Relaxed point defects in Ga3Te2Se (Cmcm)

Each is one defect in a periodic cell, named by the atoms that it adds and removes. Nearby atoms may have rearranged, and its site needn't be the most stable one. Unless it was free, the lattice is the bulk crystal's, which may come from another functional.

One interstitial Se atom (Ga36Se13Te24, charge -2), loosely relaxed in r2SCAN+rVV10:
73
Lattice="5.9531 10.3089 0 5.9531 -10.3089 0 0 0 -16.6532" pbc="T T T"
Te 7.963 2.242 -15.42
Te 4.01 2.285 -15.095
Se 5.705 5.899 -15.145
Se 5.933 -8.014 -15.003
Te 7.822 -4.534 -15.001
Te 1.95 -1.2 -14.966
Te 9.833 -0.978 -14.988
Te 3.83 -4.607 -14.881
Se 5.902 -1.109 -14.891
Ga 7.862 -6.97 -13.868
Ga 9.868 3.203 -13.875
Ga 5.959 -10.155 -13.805
Ga 5.847 -3.292 -13.762
Ga 9.93 -3.328 -13.843
Ga 3.995 0.015 -13.793
Ga 7.745 0.201 -13.817
Ga 7.544 6.648 -13.75
Ga 4.681 4.278 -13.222
Se 6.942 3.613 -12.661
Ga 5.945 -10.16 -11.377
Ga 7.901 -6.904 -11.434
Ga 5.898 -3.305 -11.354
Ga 4.052 -0.025 -11.358
Ga 9.936 3.242 -11.381
Ga 4.051 6.673 -11.422
Ga 7.816 0.08 -11.344
Ga 7.673 6.76 -11.319
Ga 6.164 3.581 -10.484
Se 5.989 -8.006 -10.198
Te 3.9 -4.633 -10.196
Se 5.941 -1.118 -10.203
Te 9.908 -1.135 -10.192
Te 7.876 -4.581 -10.125
Te 1.96 -1.135 -10.123
Te 3.927 2.278 -9.974
Se 5.844 5.927 -9.826
Te 8.172 2.118 -9.604
Te 4.089 -2.297 -6.665
Te 8.036 -2.294 -6.653
Te 2.085 1.133 -6.654
Se 6.059 -5.739 -6.571
Te 10.099 1.119 -6.597
Te 4.073 4.582 -6.622
Te 8.038 4.568 -6.619
Se 6.071 8.005 -6.585
Se 6.069 1.132 -6.544
Ga 4.188 -6.828 -5.377
Ga 7.933 -6.832 -5.385
Ga 6.059 -3.563 -5.392
Ga 1.995 -3.369 -5.389
Ga 0.159 -0.156 -5.361
Ga 4.17 0.047 -5.39
Ga 7.972 0.056 -5.383
Ga 6.052 3.309 -5.373
Ga 4.187 6.948 -5.389
Ga 7.936 -6.836 -2.952
Ga 6.059 -3.564 -2.963
Ga 1.989 -3.368 -2.951
Ga 0.128 -0.138 -2.96
Ga 4.164 0.047 -2.957
Ga 7.962 0.062 -2.951
Ga 4.19 6.936 -2.953
Ga 4.172 -6.826 -2.948
Ga 6.055 3.309 -2.948
Se 6.057 -5.735 -1.783
Se 6.054 1.126 -1.798
Se 6.065 8.007 -1.763
Te 4.092 -2.298 -1.696
Te 8.036 -2.297 -1.71
Te 2.087 1.13 -1.687
Te 10.072 1.127 -1.714
Te 4.07 4.578 -1.716
Te 8.03 4.582 -1.707

One interstitial Se atom (Ga36Se13Te24, charge -4), relaxed in r2SCAN+rVV10:
73
Lattice="5.9531 10.3089 0 5.9531 -10.3089 0 0 0 -16.6532" pbc="T T T"
Te 7.927 2.288 -15.424
Te 3.961 2.322 -15.08
Se 5.693 5.913 -15.107
Se 5.882 -7.976 -14.996
Te 7.775 -4.494 -15.015
Te 1.907 -1.155 -14.954
Te 9.79 -0.953 -15.01
Te 3.79 -4.561 -14.894
Se 5.856 -1.063 -14.894
Ga 7.814 -6.928 -13.867
Ga 9.89 -3.3 -13.851
Ga 9.812 3.257 -13.874
Ga 5.894 -10.117 -13.801
Ga 5.817 -3.251 -13.772
Ga 3.961 0.051 -13.775
Ga 7.712 0.246 -13.831
Ga 7.528 6.722 -13.743
Ga 4.637 4.31 -13.198
Se 6.86 3.573 -12.627
Ga 5.9 -10.122 -11.373
Ga 7.873 -6.858 -11.435
Ga 5.85 -3.249 -11.379
Ga 7.786 0.128 -11.352
Ga 9.88 3.29 -11.384
Ga 3.998 6.694 -11.43
Ga 4.022 0.019 -11.338
Ga 7.638 6.786 -11.313
Ga 6.112 3.6 -10.434
Se 5.944 -7.962 -10.209
Te 3.881 -4.586 -10.203
Se 5.919 -1.077 -10.2
Te 9.868 -1.11 -10.198
Te 7.819 -4.538 -10.126
Te 1.921 -1.104 -10.123
Te 3.865 2.308 -9.937
Se 5.803 5.965 -9.833
Te 8.156 2.152 -9.591
Te 8.232 4.699 -6.899
Se 6.121 0.942 -6.757
Te 8.179 -2.41 -6.597
Te 4.165 -2.312 -6.636
Te 2.174 1.132 -6.55
Te 10.127 1.115 -6.594
Se 6.281 -5.798 -6.517
Te 4.43 4.434 -6.499
Se 6.103 8.005 -6.548
Ga 4.216 -6.758 -5.489
Ga 6.145 -3.615 -5.404
Ga 2.065 -3.419 -5.45
Ga 0.19 -0.146 -5.358
Ga 4.326 0.042 -5.389
Ga 7.972 0.019 -5.445
Ga 2.267 3.501 -5.286
Ga 4.312 6.785 -5.328
Ga 6.74 2.977 -5.233
Ga 3.991 -6.799 -3.063
Ga 6.053 -3.605 -2.983
Ga 0.134 -0.124 -2.969
Ga 7.883 0.095 -3.008
Ga 5.561 3.129 -3.009
Ga 7.904 6.845 -3.011
Ga 7.998 -6.751 -2.852
Ga 4.246 0.024 -2.947
Ga 4.19 6.867 -2.884
Se 5.931 -5.775 -1.842
Te 4.048 -2.367 -1.76
Te 8.023 -2.288 -1.772
Te 10.034 1.145 -1.817
Te 7.829 4.504 -1.816
Se 6.093 8.019 -1.793
Te 2.125 1.121 -1.732
Se 6.07 0.977 -1.638
Te 3.921 4.709 -1.373

One interstitial Se atom (Ga36Se13Te24, charge +1, atomic moments summing to 0.6 μB), loosely relaxed in r2SCAN+rVV10:
73
Lattice="5.9531 10.3089 0 5.9531 -10.3089 0 0 0 -16.6532" pbc="T T T"
Se 5.681 5.906 -15.542
Te 4.113 -4.643 -15.187
Te 8.031 2.231 -15.106
Se 5.955 -8.038 -14.903
Te 7.889 -4.562 -14.91
Te 1.948 -1.118 -14.948
Se 5.924 -1.131 -14.907
Te 9.882 -1.147 -14.897
Te 3.936 2.303 -14.909
Ga 6.039 3.772 -14.393
Ga 7.734 6.628 -14.394
Ga 5.91 -10.182 -13.697
Ga 4.068 -6.907 -13.729
Ga 7.776 -6.913 -13.691
Ga 5.872 -3.293 -13.713
Ga 4.073 -0.083 -13.696
Ga 7.776 -0.033 -13.703
Ga 4.135 6.757 -13.737
Se 7.245 5.048 -12.506
Ga 5.901 -10.188 -11.282
Ga 4.051 -6.922 -11.257
Ga 7.785 -6.926 -11.266
Ga 5.879 -3.289 -11.277
Ga 4.072 -0.083 -11.27
Ga 7.78 -0.027 -11.269
Ga 4.139 6.746 -11.228
Ga 6.006 3.72 -10.639
Ga 7.693 6.595 -10.579
Se 5.945 -8.043 -10.079
Te 7.885 -4.564 -10.066
Te 1.94 -1.155 -10.058
Te 9.879 -1.156 -10.078
Se 5.93 -1.134 -10.072
Te 3.902 2.264 -10.003
Te 8.031 2.223 -9.858
Te 4.092 -4.637 -9.836
Se 5.671 5.852 -9.435
Se 6.008 -5.749 -6.565
Te 4.034 -2.296 -6.623
Te 7.978 -2.314 -6.633
Te 2.025 1.113 -6.648
Se 6.016 1.117 -6.574
Te 10.002 1.123 -6.606
Te 3.988 4.55 -6.563
Te 7.978 4.562 -6.594
Se 6.009 8.012 -6.554
Ga 7.849 -6.863 -5.374
Ga 4.135 -6.829 -5.38
Ga 6.008 -3.581 -5.379
Ga 7.892 0.04 -5.382
Ga 4.127 0.06 -5.387
Ga 5.998 3.277 -5.381
Ga 4.122 6.932 -5.381
Ga 7.888 6.933 -5.382
Ga 6.025 10.172 -5.37
Ga 7.852 -6.862 -2.96
Ga 0.078 -0.13 -2.956
Ga 4.129 0.061 -2.951
Ga 6 3.276 -2.96
Ga 4.124 6.919 -2.953
Ga 7.887 6.932 -2.952
Ga 4.136 -6.828 -2.949
Ga 6.015 -3.58 -2.949
Ga 7.886 0.046 -2.947
Se 6.012 -5.751 -1.766
Se 6.01 1.124 -1.755
Te 3.996 4.539 -1.765
Se 6.006 8.011 -1.783
Te 4.035 -2.296 -1.717
Te 7.989 -2.309 -1.701
Te 2.039 1.122 -1.681
Te 10.002 1.121 -1.722
Te 7.976 4.56 -1.738

One interstitial Se atom (Ga36Se13Te24, charge -1, atomic moments summing to 0.6 μB), loosely relaxed in r2SCAN+rVV10:
73
Lattice="5.9531 10.3089 0 5.9531 -10.3089 0 0 0 -16.6532" pbc="T T T"
Te 7.972 2.212 -15.408
Se 5.769 5.956 -15.214
Te 3.912 2.287 -15.132
Se 5.877 -8.011 -14.968
Te 7.792 -4.545 -15.012
Te 1.932 -1.144 -14.959
Te 3.842 -4.6 -14.889
Se 5.884 -1.095 -14.882
Te 9.801 -1.076 -14.911
Ga 5.902 -10.158 -13.778
Ga 7.778 -6.957 -13.847
Ga 4.003 0.018 -13.753
Ga 7.736 0.185 -13.797
Ga 9.819 3.23 -13.835
Ga 7.602 6.745 -13.775
Ga 3.963 6.86 -13.793
Ga 5.837 -3.275 -13.747
Ga 4.924 4.214 -13.624
Se 6.912 3.572 -12.604
Ga 5.931 -10.173 -11.353
Ga 7.837 -6.918 -11.398
Ga 5.872 -3.29 -11.34
Ga 4.034 -0.019 -11.32
Ga 7.778 0.079 -11.328
Ga 9.917 3.27 -11.345
Ga 4.042 6.738 -11.338
Ga 7.653 6.752 -11.331
Ga 6.062 3.578 -10.438
Se 5.957 -8.009 -10.177
Te 3.871 -4.611 -10.177
Se 5.916 -1.112 -10.17
Te 9.879 -1.14 -10.169
Te 7.849 -4.582 -10.116
Te 1.942 -1.147 -10.116
Te 3.855 2.27 -9.937
Se 5.845 5.936 -9.814
Te 8.117 2.145 -9.622
Te 4.101 -2.3 -6.671
Te 8.055 -2.301 -6.653
Se 6.078 -5.738 -6.581
Te 2.094 1.127 -6.646
Se 6.082 1.134 -6.553
Te 10.116 1.108 -6.59
Te 4.093 4.582 -6.625
Te 8.064 4.575 -6.619
Se 6.088 8.001 -6.595
Ga 4.214 -6.831 -5.385
Ga 7.95 -6.83 -5.396
Ga 6.072 -3.563 -5.401
Ga 2.011 -3.367 -5.393
Ga 0.172 -0.168 -5.37
Ga 4.19 0.044 -5.4
Ga 7.979 0.051 -5.389
Ga 6.075 3.312 -5.382
Ga 4.206 6.946 -5.396
Ga 4.203 -6.826 -2.955
Ga 7.956 -6.823 -2.963
Ga 6.079 -3.566 -2.974
Ga 2.017 -3.364 -2.958
Ga 0.143 -0.142 -2.97
Ga 4.192 0.048 -2.968
Ga 7.978 0.061 -2.954
Ga 6.081 3.306 -2.956
Ga 4.201 6.943 -2.962
Se 6.081 -5.734 -1.784
Se 6.073 1.127 -1.796
Se 6.085 8.006 -1.776
Te 4.12 -2.295 -1.705
Te 8.049 -2.298 -1.718
Te 2.104 1.135 -1.718
Te 10.096 1.121 -1.729
Te 4.097 4.58 -1.733
Te 8.059 4.583 -1.727

Ga in place of one Te atom (Ga37Se12Te23, charge +1), relaxed in r2SCAN+rVV10:
72
Lattice="5.9531 10.3089 0 5.9531 -10.3089 0 0 0 -16.6532" pbc="T T T"
Te 7.943 -4.695 -14.996
Te 3.989 -4.625 -15.011
Te 9.967 -1.234 -14.97
Te 1.981 -1.123 -14.993
Te 7.965 2.236 -15.015
Se 5.895 -8.044 -14.916
Se 6.001 -1.188 -14.919
Se 5.929 5.642 -14.949
Ga 3.897 2.371 -13.931
Ga 7.832 6.713 -13.775
Ga 5.934 -10.196 -13.706
Ga 4.054 -6.968 -13.707
Ga 5.983 -3.421 -13.737
Ga 4.122 -0.313 -13.72
Ga 7.897 -0.097 -13.731
Ga 6.115 3.478 -13.721
Ga 4.065 6.711 -13.716
Ga 7.637 -6.978 -13.636
Ga 5.907 -10.149 -11.276
Ga 4.032 -6.933 -11.262
Ga 5.941 -3.311 -11.309
Ga 7.867 -0.044 -11.304
Ga 4.049 0.067 -11.265
Ga 6.025 3.616 -11.278
Ga 4.043 6.787 -11.278
Ga 7.829 6.814 -11.334
Ga 7.609 -6.815 -11.216
Se 5.923 -1.095 -10.2
Te 3.955 -4.554 -10.054
Te 1.98 -1.117 -10.119
Te 3.915 2.413 -10.117
Se 5.963 5.774 -10.098
Se 5.853 -8.03 -10.003
Te 7.885 -4.502 -9.951
Te 9.923 -1.16 -10.038
Te 7.907 2.27 -9.993
Se 5.962 -5.72 -6.566
Te 3.998 -2.273 -6.627
Te 7.936 -2.264 -6.601
Se 5.965 1.149 -6.558
Te 1.988 1.161 -6.625
Te 9.943 1.158 -6.605
Te 3.996 4.597 -6.618
Te 7.938 4.602 -6.617
Se 5.965 8.032 -6.558
Ga 4.082 -6.791 -5.379
Ga 7.842 -6.79 -5.383
Ga 5.964 -3.554 -5.374
Ga 4.082 0.078 -5.378
Ga 7.841 0.088 -5.355
Ga 5.968 3.316 -5.376
Ga 4.085 6.951 -5.375
Ga 7.848 6.961 -5.381
Ga 5.972 10.198 -5.372
Ga 4.088 -6.793 -2.946
Ga 7.85 -6.792 -2.948
Ga 5.969 -3.557 -2.948
Ga 4.091 0.082 -2.944
Ga 7.836 0.082 -2.921
Ga 5.971 3.311 -2.95
Ga 4.092 6.936 -2.939
Ga 7.854 6.95 -2.947
Ga 5.984 10.196 -2.94
Se 5.971 -5.724 -1.763
Se 5.974 8.021 -1.764
Te 4.001 -2.273 -1.705
Te 7.945 -2.289 -1.7
Te 2.008 1.17 -1.683
Se 5.956 1.158 -1.732
Te 9.957 1.157 -1.71
Te 4.004 4.576 -1.695
Te 7.94 4.59 -1.708

Ga in place of one Te atom (Ga37Se12Te23, charge -1), relaxed in r2SCAN+rVV10:
72
Lattice="5.9531 10.3089 0 5.9531 -10.3089 0 0 0 -16.6532" pbc="T T T"
Te 7.9 -4.602 -14.983
Te 1.957 -1.162 -14.986
Te 7.92 2.281 -14.97
Se 5.881 -8.02 -14.916
Te 3.969 -4.587 -14.906
Se 5.986 -1.197 -14.929
Te 9.919 -1.143 -14.907
Se 5.965 5.774 -14.941
Ga 3.973 2.268 -14.405
Ga 7.848 -7.007 -13.859
Ga 5.894 3.564 -13.858
Ga 4.105 -0.046 -13.841
Ga 5.975 -10.173 -13.721
Ga 4.039 -6.97 -13.709
Ga 5.981 -3.323 -13.706
Ga 7.793 -0.054 -13.713
Ga 4.056 6.768 -13.741
Ga 7.805 6.829 -13.711
Ga 7.798 -6.934 -11.396
Ga 4.069 -0.162 -11.382
Ga 5.988 3.563 -11.4
Ga 5.975 -10.189 -11.292
Ga 4.067 -6.966 -11.28
Ga 5.974 -3.316 -11.278
Ga 7.804 -0.077 -11.278
Ga 4.075 6.773 -11.302
Ga 7.813 6.811 -11.274
Te 3.978 2.255 -10.162
Se 5.954 -8.028 -10.106
Te 3.977 -4.591 -10.056
Se 5.948 -1.163 -10.076
Te 9.932 -1.162 -10.079
Se 5.946 5.708 -10.105
Te 7.935 -4.608 -10.042
Te 1.965 -1.159 -10.013
Te 7.913 2.274 -10.043
Se 5.959 -5.713 -6.55
Te 3.988 -2.269 -6.615
Te 7.936 -2.274 -6.606
Te 1.976 1.165 -6.62
Se 5.959 1.158 -6.553
Te 9.942 1.164 -6.609
Te 3.991 4.599 -6.623
Te 7.926 4.602 -6.617
Se 5.953 8.033 -6.535
Ga 4.072 -6.787 -5.373
Ga 7.844 -6.788 -5.373
Ga 5.957 -3.544 -5.365
Ga 4.073 0.087 -5.373
Ga 7.837 0.086 -5.364
Ga 5.955 3.326 -5.366
Ga 4.074 6.941 -5.359
Ga 7.841 6.957 -5.369
Ga 5.963 10.206 -5.354
Ga 4.08 -6.791 -2.94
Ga 7.85 -6.79 -2.936
Ga 5.963 -3.544 -2.939
Ga 4.077 0.086 -2.938
Ga 7.845 0.088 -2.929
Ga 5.959 3.329 -2.938
Ga 4.078 6.942 -2.926
Ga 7.847 6.955 -2.936
Ga 5.968 10.213 -2.925
Se 5.964 -5.716 -1.76
Se 5.963 8.032 -1.76
Te 3.994 -2.268 -1.692
Te 7.94 -2.273 -1.691
Te 2.001 1.176 -1.661
Se 5.954 1.162 -1.743
Te 9.945 1.17 -1.683
Te 3.993 4.585 -1.665
Te 7.938 4.596 -1.692

Ga in place of one Te atom (Ga37Se12Te23, charge -3), loosely relaxed in r2SCAN+rVV10:
72
Lattice="5.9531 10.3089 0 5.9531 -10.3089 0 0 0 -16.6532" pbc="T T T"
Ga 3.917 2.323 -15.521
Se 5.924 -1.187 -14.951
Te 1.92 -1.147 -14.957
Te 9.873 -1.098 -14.972
Se 5.859 -7.982 -14.913
Te 3.923 -4.574 -14.934
Te 7.875 -4.575 -14.938
Te 7.803 2.334 -14.945
Se 5.911 5.816 -14.939
Ga 4.074 0.302 -14.075
Ga 2.146 3.168 -14.013
Ga 5.496 3.486 -14
Ga 5.912 -10.141 -13.776
Ga 7.741 -0.036 -13.783
Ga 9.936 3.339 -13.751
Ga 4.026 6.843 -13.773
Ga 5.921 -3.3 -13.728
Ga 7.765 6.828 -13.724
Ga 4.035 0.017 -11.573
Ga 7.828 -6.943 -11.532
Ga 5.834 3.598 -11.523
Ga 5.916 -10.156 -11.348
Ga 4.018 -6.937 -11.328
Ga 5.911 -3.284 -11.312
Ga 7.751 -0.038 -11.346
Ga 4.033 6.843 -11.333
Ga 7.771 6.824 -11.296
Se 5.935 -7.985 -10.189
Se 5.852 -1.096 -10.184
Te 3.932 -4.57 -10.059
Te 7.892 -4.592 -10.121
Te 1.973 -1.097 -10.136
Te 9.873 -1.097 -10.096
Te 3.927 2.3 -10.117
Te 7.823 2.329 -10.134
Se 5.886 5.743 -10.141
Te 7.95 -2.287 -6.627
Te 9.973 1.162 -6.593
Se 6.028 8.003 -6.584
Te 4.028 -2.285 -6.533
Te 2.02 1.165 -6.527
Te 4.01 4.581 -6.539
Te 7.959 4.553 -6.511
Se 6.04 -5.758 -6.406
Se 5.968 1.16 -6.418
Ga 4.118 -6.828 -5.278
Ga 6.023 -3.551 -5.293
Ga 7.893 0.05 -5.336
Ga 7.856 6.941 -5.317
Ga 4.123 6.991 -5.314
Ga 5.978 10.148 -5.316
Ga 7.934 -6.824 -5.193
Ga 4.082 0.065 -5.248
Ga 5.954 3.336 -5.222
Ga 4.125 -6.839 -2.853
Ga 6.038 -3.565 -2.868
Ga 0.141 -0.137 -2.876
Ga 7.945 -0.004 -2.91
Ga 4.167 6.767 -2.862
Ga 7.866 6.93 -2.878
Ga 4.108 0.067 -2.805
Ga 5.969 3.279 -2.781
Ga 2.001 3.455 -2.734
Se 6.006 -5.742 -1.686
Se 6.078 1.064 -1.702
Se 5.995 7.999 -1.719
Te 4.034 -2.321 -1.64
Te 8.028 -2.337 -1.645
Te 10.012 1.114 -1.643
Te 7.985 4.57 -1.625
Te 2.067 1.123 -1.445
Te 4.061 4.447 -1.357

Ga in place of one Te atom (Ga37Se12Te23, charge -2, atomic moments summing to 0.5 μB), relaxed in r2SCAN+rVV10:
72
Lattice="5.9531 10.3089 0 5.9531 -10.3089 0 0 0 -16.6532" pbc="T T T"
Ga 3.911 2.319 -15.098
Se 5.812 -7.985 -14.953
Te 7.848 -4.57 -14.987
Se 5.935 -1.189 -14.983
Te 1.899 -1.139 -15.004
Te 9.867 -1.11 -14.969
Te 7.838 2.32 -14.986
Se 5.911 5.836 -14.98
Te 3.912 -4.558 -14.947
Ga 4.067 0.154 -14.026
Ga 1.968 3.238 -13.99
Ga 5.665 3.556 -13.992
Ga 5.907 -10.138 -13.783
Ga 7.736 -0.034 -13.784
Ga 9.924 3.366 -13.754
Ga 4.005 6.818 -13.788
Ga 5.917 -3.295 -13.746
Ga 7.752 6.855 -13.748
Ga 7.773 -6.921 -11.518
Ga 4.021 -0.035 -11.54
Ga 5.866 3.598 -11.522
Ga 5.91 -10.152 -11.355
Ga 4.007 -6.931 -11.33
Ga 5.902 -3.281 -11.326
Ga 7.746 -0.034 -11.349
Ga 4.018 6.827 -11.349
Ga 7.754 6.834 -11.321
Se 5.914 -7.985 -10.183
Se 5.861 -1.104 -10.176
Te 3.912 2.307 -10.193
Se 5.88 5.735 -10.165
Te 3.914 -4.562 -10.085
Te 7.877 -4.587 -10.12
Te 1.943 -1.107 -10.121
Te 9.867 -1.109 -10.121
Te 7.824 2.329 -10.128
Te 7.995 -2.313 -6.561
Te 9.997 1.142 -6.565
Te 4.031 4.565 -6.557
Te 4.038 -2.293 -6.545
Te 2.039 1.136 -6.543
Te 7.978 4.551 -6.529
Se 6.018 7.998 -6.485
Se 6.042 -5.753 -6.438
Se 6.001 1.133 -6.439
Ga 4.136 -6.826 -5.289
Ga 6.019 -3.562 -5.29
Ga 7.909 0.045 -5.306
Ga 4.114 0.051 -5.259
Ga 5.985 3.309 -5.255
Ga 4.136 6.916 -5.279
Ga 7.894 6.92 -5.301
Ga 6.012 10.17 -5.284
Ga 7.928 -6.836 -5.247
Ga 4.14 -6.834 -2.861
Ga 6.029 -3.572 -2.865
Ga 0.102 -0.138 -2.852
Ga 7.93 0.027 -2.876
Ga 7.899 6.916 -2.866
Ga 7.937 -6.841 -2.798
Ga 4.133 0.057 -2.819
Ga 5.999 3.284 -2.818
Ga 4.148 6.868 -2.838
Se 6.017 -5.745 -1.686
Se 6.054 1.097 -1.671
Se 6.023 7.991 -1.691
Te 4.046 -2.316 -1.622
Te 8.006 -2.319 -1.624
Te 10.01 1.126 -1.624
Te 7.998 4.561 -1.62
Te 2.06 1.128 -1.522
Te 4.061 4.53 -1.499

Ga in place of one Se atom (Ga37Se11Te24, charge +1), loosely relaxed in r2SCAN+rVV10:
72
Lattice="5.9531 10.3089 0 5.9531 -10.3089 0 0 0 -16.6532" pbc="T T T"
Ga 5.37 -8.049 -15.545
Te 3.967 2.195 -15.055
Te 7.802 -4.808 -15.02
Te 3.846 -4.557 -15.014
Se 6.008 -1.253 -14.994
Te 2.012 -1.198 -15.048
Te 10.026 -0.981 -14.97
Te 7.67 2.28 -15.043
Se 5.86 5.737 -15.006
Ga 1.699 2.863 -13.891
Ga 9.771 3.358 -13.904
Ga 5.915 -3.415 -13.794
Ga 4.145 -0.16 -13.812
Ga 7.802 -0.068 -13.795
Ga 0.31 0.315 -13.762
Ga 5.783 3.601 -13.753
Ga 3.981 6.76 -13.823
Ga 7.707 6.8 -13.76
Ga 7.78 -7.04 -11.441
Ga 5.918 -3.359 -11.379
Ga 4.087 -0.123 -11.369
Ga 7.775 -0.092 -11.373
Ga 9.984 3.296 -11.423
Ga 4.015 6.791 -11.382
Ga 5.977 -10.195 -11.329
Ga 5.869 3.562 -11.338
Ga 7.762 6.785 -11.335
Se 5.878 -8.029 -10.177
Te 7.891 -4.675 -10.188
Te 3.925 -4.649 -10.177
Se 5.944 -1.209 -10.161
Te 9.906 -1.153 -10.165
Te 7.864 2.268 -10.15
Se 5.873 5.725 -10.156
Te 1.984 -1.182 -10.089
Te 3.932 2.233 -10.12
Te 7.96 4.621 -6.551
Se 5.998 -5.694 -6.457
Te 4.033 -2.254 -6.511
Te 7.972 -2.252 -6.502
Te 2.018 1.174 -6.528
Te 9.969 1.181 -6.536
Te 4.012 4.621 -6.541
Se 5.995 8.065 -6.46
Se 6.004 1.163 -6.427
Ga 4.101 -6.77 -5.307
Ga 7.877 -6.777 -5.285
Ga 6.001 -3.535 -5.259
Ga 4.101 0.1 -5.265
Ga 7.902 0.103 -5.253
Ga 5.989 3.354 -5.293
Ga 4.123 6.969 -5.283
Ga 7.874 6.974 -5.293
Ga 5.988 10.233 -5.279
Ga 7.885 -6.765 -2.851
Ga 4.109 -6.739 -2.872
Ga 1.932 -3.342 -2.864
Ga 5.991 3.346 -2.873
Ga 4.123 6.962 -2.856
Ga 6.019 -3.515 -2.827
Ga 0.073 -0.114 -2.846
Ga 4.129 0.081 -2.829
Ga 7.856 0.069 -2.799
Se 5.991 -5.713 -1.659
Se 5.995 1.183 -1.66
Se 6.006 8.034 -1.669
Te 4.03 -2.27 -1.604
Te 8 -2.277 -1.562
Te 2.004 1.191 -1.59
Te 10.043 1.224 -1.572
Te 4.029 4.612 -1.609
Te 7.961 4.61 -1.621

Ga in place of one Se atom (Ga37Se11Te24, charge +3), relaxed in r2SCAN+rVV10:
72
Lattice="5.9531 10.3089 0 5.9531 -10.3089 0 0 0 -16.6532" pbc="T T T"
Ga 5.097 -8.532 -15.903
Te 7.908 2.216 -15.066
Te 3.99 -4.65 -15.035
Te 7.882 -4.641 -15.031
Se 5.913 -1.192 -14.959
Te 9.89 -1.168 -15.027
Te 1.947 -1.145 -15.025
Te 3.971 2.252 -15.036
Se 5.952 5.705 -14.982
Ga 5.941 3.561 -13.769
Ga 4.086 6.715 -13.757
Ga 7.819 6.761 -13.771
Ga 5.926 -3.345 -13.742
Ga 4.063 -0.097 -13.746
Ga 7.767 -0.113 -13.748
Ga 9.887 3.361 -13.705
Ga 2.162 3.484 -13.597
Ga 5.925 10.208 -13.641
Ga 5.942 -3.355 -11.322
Ga 4.073 -0.103 -11.314
Ga 7.804 -0.11 -11.317
Ga 5.964 3.517 -11.332
Ga 4.062 6.774 -11.317
Ga 7.834 6.779 -11.333
Ga 5.942 -10.218 -11.201
Ga 4.081 -7.007 -11.239
Ga 7.823 -7.002 -11.176
Se 5.95 5.692 -10.181
Se 5.94 -8.063 -10.062
Te 3.962 -4.629 -10.086
Te 7.924 -4.612 -10.066
Te 1.982 -1.195 -10.061
Se 5.938 -1.195 -10.132
Te 9.897 -1.194 -10.067
Te 4.011 2.25 -10.052
Te 7.91 2.243 -10.067
Te 3.994 -2.245 -6.559
Te 2.01 1.195 -6.582
Te 9.947 1.192 -6.555
Te 3.994 4.636 -6.582
Te 7.93 4.628 -6.596
Se 5.987 -5.68 -6.518
Te 7.942 -2.245 -6.545
Se 5.959 1.178 -6.471
Se 5.977 8.058 -6.52
Ga 4.085 -6.74 -5.378
Ga 5.989 10.228 -5.369
Ga 7.859 -6.762 -5.337
Ga 5.964 -3.522 -5.318
Ga 4.069 0.101 -5.304
Ga 7.856 0.112 -5.32
Ga 5.964 3.365 -5.329
Ga 4.099 6.985 -5.333
Ga 7.847 6.975 -5.331
Ga 4.078 -6.659 -2.946
Ga 7.861 -6.742 -2.901
Ga 5.963 -3.507 -2.886
Ga 0.112 -0.142 -2.942
Ga 7.721 0.052 -2.868
Ga 5.961 3.356 -2.907
Ga 4.097 6.988 -2.904
Ga 7.853 6.967 -2.895
Ga 4.093 0.097 -2.849
Te 9.993 1.204 -1.792
Se 5.968 -5.695 -1.71
Se 5.946 1.208 -1.656
Te 4.003 4.637 -1.656
Se 5.979 8.054 -1.704
Te 3.988 -2.256 -1.628
Te 7.945 -2.266 -1.623
Te 1.952 1.212 -1.619
Te 7.934 4.612 -1.643

Ga in place of one Se atom (Ga37Se11Te24, charge -1), relaxed in r2SCAN+rVV10:
72
Lattice="5.9531 10.3089 0 5.9531 -10.3089 0 0 0 -16.6532" pbc="T T T"
Te 7.948 -4.552 -14.989
Te 3.928 -4.54 -14.986
Te 1.999 -1.217 -14.978
Te 9.887 -1.2 -14.988
Te 4.046 2.288 -14.979
Te 7.838 2.283 -14.977
Se 5.94 -1.156 -14.84
Se 5.934 5.737 -14.83
Ga 5.959 -8.062 -14.543
Ga 4.012 -6.933 -13.907
Ga 7.892 -6.929 -13.862
Ga 5.947 -10.29 -13.812
Ga 5.944 -3.362 -13.72
Ga 4.034 -0.057 -13.712
Ga 7.851 -0.06 -13.714
Ga 5.944 3.55 -13.679
Ga 4.027 6.818 -13.683
Ga 7.846 6.807 -13.678
Ga 5.953 -10.305 -11.374
Ga 4.035 -6.955 -11.436
Ga 7.891 -6.945 -11.402
Ga 5.952 -3.359 -11.29
Ga 4.045 -0.08 -11.273
Ga 7.851 -0.084 -11.277
Ga 5.951 3.537 -11.259
Ga 4.048 6.797 -11.247
Ga 7.842 6.795 -11.249
Se 5.953 -8.056 -10.277
Se 5.947 -1.17 -10.132
Se 5.945 5.716 -10.083
Te 3.982 -4.631 -10.047
Te 7.913 -4.624 -10.023
Te 1.975 -1.171 -9.992
Te 9.921 -1.165 -9.993
Te 3.978 2.267 -10.021
Te 7.937 2.269 -10.043
Te 3.992 -2.268 -6.609
Te 7.928 -2.272 -6.612
Te 1.971 1.17 -6.614
Te 9.946 1.172 -6.612
Te 3.989 4.605 -6.609
Te 7.927 4.604 -6.612
Se 5.961 -5.718 -6.549
Se 5.958 1.161 -6.545
Se 5.958 8.036 -6.542
Ga 4.073 -6.784 -5.367
Ga 7.842 -6.787 -5.363
Ga 5.959 -3.55 -5.366
Ga 4.067 0.091 -5.367
Ga 7.845 0.089 -5.37
Ga 5.957 3.329 -5.36
Ga 4.073 6.959 -5.367
Ga 7.842 6.96 -5.368
Ga 5.958 10.206 -5.355
Ga 4.077 -6.787 -2.933
Ga 7.845 -6.787 -2.927
Ga 5.962 -3.542 -2.943
Ga 4.071 0.092 -2.932
Ga 7.853 0.092 -2.935
Ga 5.962 3.331 -2.935
Ga 4.076 6.96 -2.935
Ga 7.85 6.957 -2.935
Ga 5.958 10.213 -2.927
Se 5.965 1.156 -1.761
Se 5.966 8.035 -1.76
Se 5.961 -5.712 -1.749
Te 3.999 -2.262 -1.697
Te 7.929 -2.265 -1.698
Te 1.969 1.174 -1.655
Te 9.952 1.181 -1.658
Te 3.994 4.608 -1.686
Te 7.934 4.601 -1.683
